Relaxed crystal structures

Pb2BrCl3 (C2/m), relaxed in r2SCAN+rVV10:
{"group": "C2/m", "cell": {"a": 17.281, "b": 4.393, "c": 11.788, "beta": 119.75}, "sites": [["Pb", "4i", 0.1236, 0, 0.4239], ["Pb", "4i", 0.3717, 0, 0.1234], ["Br", "4i", 0.0888, 0, 0.6778], ["Cl", "4i", 0.1864, 0, 0.0608], ["Cl", "4i", 0.2764, 0, 0.4017], ["Cl", "4i", 0.4344, 0, 0.7665]]}
